Relaxed crystal structures

Cu3PSe2S2 (Pmn21), relaxed in r2SCANh:
{"group": "Pmn2_1", "cell": {"a": 7.382, "b": 6.507, "c": 6.242}, "sites": [["Cu", "2a", 0, 0.168, 0], ["Cu", "4b", 0.2467, 0.3393, 0.4615], ["P", "2a", 0, 0.8188, 0.4917], ["Se", "2a", 0, 0.1412, 0.6118], ["Se", "2a", 0, 0.8213, 0.1336], ["S", "4b", 0.2327, 0.6637, 0.6]]}

Cu3PS4 (Pmn21), relaxed in r2SCANh:
{"group": "Pmn2_1", "cell": {"a": 7.235, "b": 6.297, "c": 6.045}, "sites": [["Cu", "2a", 0, 0.1502, 0], ["Cu", "4b", 0.2468, 0.3243, 0.492], ["P", "2a", 0, 0.825, 0.5024], ["S", "2a", 0, 0.1325, 0.6217], ["S", "2a", 0, 0.82, 0.1603], ["S", "4b", 0.235, 0.669, 0.6168]]}

Cu2ZnSiS4 (Pmn21), relaxed in r2SCANh:
{"group": "Pmn2_1", "cell": {"a": 7.315, "b": 6.422, "c": 6.119}, "sites": [["Zn", "2a", 0, 0.1514, 0], ["Cu", "4b", 0.2479, 0.328, 0.4906], ["Si", "2a", 0, 0.8297, 0.5008], ["S", "2a", 0, 0.1427, 0.617], ["S", "2a", 0, 0.8204, 0.1513], ["S", "4b", 0.2365, 0.667, 0.6182]]}

Cu2ZnSiS4 (Pc), no spin, relaxed in r2SCANh:
{"group": "Pn", "cell": {"a": 7.389, "b": 6.373, "c": 6.116, "beta": 90.04}, "sites": [["Cu", "2a", 0, 0.1537, 0], ["Cu", "2a", 0.2495, 0.3288, 0.4948], ["Zn", "2a", 0.7537, 0.3251, 0.5003], ["Si", "2a", 0.0012, 0.8264, 0.5042], ["S", "2a", 0.005, 0.1409, 0.625], ["S", "2a", -0.0024, 0.8238, 0.1544], ["S", "2a", 0.2403, 0.6711, 0.6179], ["S", "2a", 0.7619, 0.6736, 0.6216]]}

LiCu2PS4 (Pmn21), relaxed in r2SCANh:
{"group": "Pmn2_1", "cell": {"a": 7.591, "b": 6.238, "c": 6.058}, "sites": [["Li", "2a", 0, 0.1521, 0], ["Cu", "4b", 0.247, 0.3188, 0.4881], ["P", "2a", 0, 0.8182, 0.4947], ["S", "2a", 0, 0.1334, 0.5972], ["S", "2a", 0, 0.7974, 0.1543], ["S", "4b", 0.2223, 0.6675, 0.6133]]}
